Relaxed surfaces of Mo2Te3Se (P3m1)

Miller indices refer to the conventional cell with roughly a = 3.5 Å, c = 13.9 Å. A slab's termination, or an adsorbate's site, needn't be the most stable one. Unless it was free, the lattice is the bulk crystal's, which may come from another functional.

A (0001) slab (2 Mo, 1 Se and 3 Te atoms), relaxed in r2SCAN+rVV10 with the first 2 atoms held:
6
Lattice="3.4809 0 0 -1.7405 3.0146 0 0 0 24.9598" pbc="T T F"
Se 0 2.01 10.706
Te 0 0 14.035
Te 0 2.01 7.292
Mo 0 0 9.118
Mo 0 2.01 15.853
Te 0 0 17.668

A (0001) slab (4 Mo, 2 Se and 6 Te atoms), relaxed in r2SCAN+rVV10 with the first 6 atoms held:
12
Lattice="3.4809 0 0 -1.7405 3.0146 0 0 0 39.0565" pbc="T T F"
Te 0 2.01 14.448
Mo 0 0 16.279
Se 0 2.01 17.864
Te 0 0 21.193
Mo 0 2.01 23.012
Te 0 0 24.828
Te 0 0 7.291
Mo 0 2.01 9.106
Te 0 0 10.925
Te 0 2.01 28.351
Mo 0 0 30.18
Se 0 2.01 31.765
